Relaxed structures from a DFT study of TiBr4 adsorbed on Al-terminated Al3Ti(110)

They can include metastable forms and reference structures, such as a clean host or a free molecule. Learned potentials proposed many of the starting structures, and made any amorphous part.

A slab (Al66Br4Ti19, net moment 0.1 μB), relaxed in rev-vdW-DF2 with the first 48 atoms held:
89
Lattice="10.842 0 0 -2.7105 12.9145 0 0 0 25" pbc="T T F"
Al 1.355 2.152 6
Al 4.066 2.152 6
Al 6.776 2.152 6
Al 9.487 2.152 6
Al -1.355 6.457 6
Al 1.355 6.457 6
Al 4.066 6.457 6
Al 6.776 6.457 6
Al -1.355 10.762 6
Al 1.355 10.762 6
Al 4.066 10.762 6
Al 6.776 10.762 6
Al 0 0 7.355
Ti 2.711 0 7.355
Al 5.421 0 7.355
Ti 8.132 0 7.355
Ti 0 4.305 7.355
Al 2.71 4.305 7.355
Ti 5.421 4.305 7.355
Al 8.132 4.305 7.355
Al 0 8.61 7.355
Ti 2.711 8.61 7.355
Al 5.421 8.61 7.355
Ti 8.131 8.61 7.355
Al 1.355 2.152 8.71
Al 4.066 2.152 8.71
Al 6.776 2.152 8.71
Al 9.487 2.152 8.71
Al -1.355 6.457 8.71
Al 1.355 6.457 8.71
Al 4.066 6.457 8.71
Al 6.776 6.457 8.71
Al -1.355 10.762 8.71
Al 1.355 10.762 8.71
Al 4.066 10.762 8.71
Al 6.776 10.762 8.71
Ti 0 0 10.066
Al 2.711 0 10.066
Ti 5.421 0 10.066
Al 8.132 0 10.066
Al 0 4.305 10.066
Ti 2.71 4.305 10.066
Al 5.421 4.305 10.066
Ti 8.132 4.305 10.066
Ti 0 8.61 10.066
Al 2.711 8.61 10.066
Ti 5.421 8.61 10.066
Al 8.131 8.61 10.066
Al 1.353 2.146 11.4
Al 4.066 2.146 11.403
Al 6.777 2.151 11.372
Al 9.484 2.151 11.37
Al -1.354 6.464 11.41
Al 1.355 6.457 11.412
Al 4.063 6.451 11.41
Al 6.776 6.457 11.41
Al -1.356 10.769 11.402
Al 1.356 10.769 11.401
Al 4.068 10.763 11.37
Al 6.774 10.765 11.372
Ti 8.131 0 12.765
Ti -0.006 4.293 12.772
Ti 5.428 4.287 12.774
Ti 2.716 8.622 12.772
Ti 8.125 8.629 12.774
Ti 2.71 0 12.884
Al 5.433 0.001 12.926
Al 10.828 0 12.926
Al 2.71 4.282 12.995
Al 8.133 4.342 12.956
Al 0 8.633 12.995
Al 5.419 8.573 12.955
Al 6.812 2.165 14.005
Al 9.457 2.165 14.006
Al 4.096 10.749 14.006
Al 6.742 10.75 14.005
Al 1.32 2.171 14.12
Al 4.102 2.17 14.124
Al -1.351 6.462 14.069
Al 1.355 6.458 14.07
Al 4.062 6.453 14.069
Al 6.776 6.458 14.07
Al -1.391 10.745 14.123
Al 1.39 10.745 14.121
Ti 2.71 0.001 15.696
Br 4.444 1.733 16.578
Br 0.996 1.757 16.58
Br -1.735 11.184 16.576
Br 1.712 11.16 16.581

A slab (Al66Br4Ti19, net moment 0.4 μB), relaxed in rev-vdW-DF2 with the first 48 atoms held:
89
Lattice="10.842 0 0 -2.7105 12.9145 0 0 0 25" pbc="T T F"
Al 1.355 2.152 6
Al 4.066 2.152 6
Al 6.776 2.152 6
Al 9.487 2.152 6
Al -1.355 6.457 6
Al 1.355 6.457 6
Al 4.066 6.457 6
Al 6.776 6.457 6
Al -1.355 10.762 6
Al 1.355 10.762 6
Al 4.066 10.762 6
Al 6.776 10.762 6
Al 0 0 7.355
Ti 2.711 0 7.355
Al 5.421 0 7.355
Ti 8.132 0 7.355
Ti 0 4.305 7.355
Al 2.71 4.305 7.355
Ti 5.421 4.305 7.355
Al 8.132 4.305 7.355
Al 0 8.61 7.355
Ti 2.711 8.61 7.355
Al 5.421 8.61 7.355
Ti 8.131 8.61 7.355
Al 1.355 2.152 8.71
Al 4.066 2.152 8.71
Al 6.776 2.152 8.71
Al 9.487 2.152 8.71
Al -1.355 6.457 8.71
Al 1.355 6.457 8.71
Al 4.066 6.457 8.71
Al 6.776 6.457 8.71
Al -1.355 10.762 8.71
Al 1.355 10.762 8.71
Al 4.066 10.762 8.71
Al 6.776 10.762 8.71
Ti 0 0 10.066
Al 2.711 0 10.066
Ti 5.421 0 10.066
Al 8.132 0 10.066
Al 0 4.305 10.066
Ti 2.71 4.305 10.066
Al 5.421 4.305 10.066
Ti 8.132 4.305 10.066
Ti 0 8.61 10.066
Al 2.711 8.61 10.066
Ti 5.421 8.61 10.066
Al 8.131 8.61 10.066
Al 1.355 2.152 11.415
Al 4.068 2.152 11.412
Al 6.776 2.152 11.409
Al 9.485 2.153 11.412
Al 4.058 6.448 11.411
Al 6.783 6.449 11.41
Al -1.35 6.456 11.367
Al 1.348 6.457 11.369
Al -1.349 10.762 11.369
Al 1.349 10.764 11.366
Al 4.058 10.77 11.409
Al 6.783 10.771 11.412
Ti 2.702 8.611 12.748
Ti 8.138 8.608 12.749
Ti 2.71 0.001 12.771
Ti 8.131 0.004 12.757
Ti 0 4.304 12.771
Ti 5.42 4.3 12.757
Al -0.001 8.61 12.945
Al 5.42 8.61 12.916
Al -0.002 0.01 12.982
Al 5.421 0.011 12.98
Al 2.711 4.296 12.982
Al 8.131 4.292 12.979
Al -1.339 6.455 13.993
Al 1.341 6.457 13.994
Al -1.342 10.763 13.995
Al 1.338 10.763 13.993
Al 9.486 2.136 14.07
Al 1.355 2.153 14.074
Al 4.064 2.169 14.07
Al 6.775 2.152 14.066
Al 4.071 6.427 14.137
Al 6.768 6.423 14.135
Al 4.074 10.794 14.135
Al 6.771 10.795 14.138
Ti 5.426 8.61 15.675
Br 3.701 6.846 16.601
Br 7.161 6.855 16.593
Br 3.686 10.364 16.593
Br 7.146 10.374 16.601
